Relaxed surfaces of NiCo3 (Pm-3n)

Miller indices refer to the conventional cell with roughly a = 4.4 Å. A slab's termination, or an adsorbate's site, needn't be the most stable one. Unless it was free, the lattice is the bulk crystal's, which may come from another functional.

A (211) slab with H2O added as an adsorbate (30 Co, 2 H, 10 Ni and 1 O atoms, net moment 63.3 μB), relaxed in r2SCAN with the first 22 atoms held:
43
Lattice="6.259 0 0 0 7.6656 0 0 0 22.1506" pbc="T T F"
Co 2.074 3.402 5.998
Co 4.185 7.235 5.998
Co 1.664 0.541 6.132
Co 4.595 4.374 6.132
Ni 6.128 2.549 6.221
Ni 0.131 6.381 6.221
Co 3.734 2.008 6.72
Co 2.525 5.84 6.72
Co 5.474 0.718 7.559
Co 0.785 4.551 7.559
Co 1.515 1.912 7.933
Co 4.744 5.744 7.933
Ni 3.134 0.047 8.064
Ni 3.125 3.88 8.064
Co 5.483 3.218 8.466
Co 0.776 7.051 8.466
Co 3.918 1.939 9.38
Co 2.341 5.772 9.38
Ni 0 1.278 9.825
Co 1.546 3.194 9.825
Ni 0 5.11 9.825
Co 4.713 7.027 9.825
Co 2.343 0.622 10.279
Co 3.909 4.44 10.271
Co 5.481 3.167 11.178
Co 0.772 7 11.172
Ni 3.099 2.513 11.618
Ni 3.127 6.336 11.581
Co 4.742 0.646 11.706
Co 1.517 4.485 11.725
Co 5.44 5.677 12.045
Co 0.772 1.857 12.134
Co 2.525 0.536 12.903
Co 3.736 4.371 12.942
Ni 6.13 3.93 13.423
Ni 0.139 7.62 13.412
Co 4.693 2.061 13.462
Co 1.745 5.824 13.565
Co 4.181 6.821 13.646
Co 2.062 3.004 13.731
H 1.893 1.415 15.618
O 1.847 2.378 15.736
H 0.917 2.561 15.93

A (211) slab with NH3 added as an adsorbate (30 Co, 3 H, 1 N and 10 Ni atoms, net moment 63.3 μB), relaxed in r2SCAN with the first 22 atoms held:
44
Lattice="6.259 0 0 0 7.6656 0 0 0 22.1506" pbc="T T F"
Co 2.074 3.402 5.998
Co 4.185 7.235 5.998
Co 1.664 0.541 6.132
Co 4.595 4.374 6.132
Ni 6.128 2.549 6.221
Ni 0.131 6.381 6.221
Co 3.734 2.008 6.72
Co 2.525 5.84 6.72
Co 5.474 0.718 7.559
Co 0.785 4.551 7.559
Co 1.515 1.912 7.933
Co 4.744 5.744 7.933
Ni 3.134 0.047 8.064
Ni 3.125 3.88 8.064
Co 5.483 3.218 8.466
Co 0.776 7.051 8.466
Co 3.918 1.939 9.38
Co 2.341 5.772 9.38
Ni 0 1.278 9.825
Co 1.546 3.194 9.825
Ni 0 5.11 9.825
Co 4.713 7.027 9.825
Co 2.345 0.621 10.282
Co 3.909 4.44 10.272
Co 5.482 3.17 11.182
Co 0.772 7 11.174
Ni 3.102 2.517 11.619
Ni 3.126 6.338 11.582
Co 4.737 0.642 11.703
Co 1.52 4.48 11.727
Co 5.442 5.675 12.045
Co 0.778 1.853 12.123
Co 2.536 0.552 12.922
Co 3.738 4.37 12.954
Co 4.724 2.063 13.445
Ni 6.137 3.941 13.43
Ni 0.134 7.625 13.412
Co 1.735 5.841 13.549
Co 4.182 6.807 13.648
Co 2.054 2.998 13.742
N 1.936 2.581 15.763
H 1.256 1.832 15.853
H 2.819 2.25 16.136
H 1.623 3.373 16.313

A (211) slab (30 Co and 10 Ni atoms, net moment 63.5 μB), relaxed in r2SCAN with the first 22 atoms held:
40
Lattice="6.259 0 0 0 7.6656 0 0 0 22.1506" pbc="T T F"
Co 2.074 3.402 5.998
Co 4.185 7.235 5.998
Co 1.664 0.541 6.132
Co 4.595 4.374 6.132
Ni 6.128 2.549 6.221
Ni 0.131 6.381 6.221
Co 3.734 2.008 6.72
Co 2.525 5.84 6.72
Co 5.474 0.718 7.559
Co 0.785 4.551 7.559
Co 1.515 1.912 7.933
Co 4.744 5.744 7.933
Ni 3.134 0.047 8.064
Ni 3.125 3.88 8.064
Co 5.483 3.218 8.466
Co 0.776 7.051 8.466
Co 3.918 1.939 9.38
Co 2.341 5.772 9.38
Ni 0 1.278 9.825
Co 1.546 3.194 9.825
Ni 0 5.11 9.825
Co 4.713 7.027 9.825
Co 2.342 0.617 10.276
Co 3.915 4.446 10.272
Co 5.481 3.168 11.184
Co 0.771 7.003 11.185
Ni 3.118 2.507 11.594
Ni 3.127 6.339 11.585
Co 4.741 0.638 11.716
Co 1.511 4.477 11.728
Co 0.774 1.838 12.114
Co 5.457 5.672 12.066
Co 2.529 0.551 12.935
Co 3.733 4.373 12.933
Ni 6.137 3.891 13.435
Ni 0.139 7.64 13.43
Co 4.653 2.047 13.491
Co 1.721 5.825 13.554
Co 2.065 2.992 13.66
Co 4.182 6.807 13.653
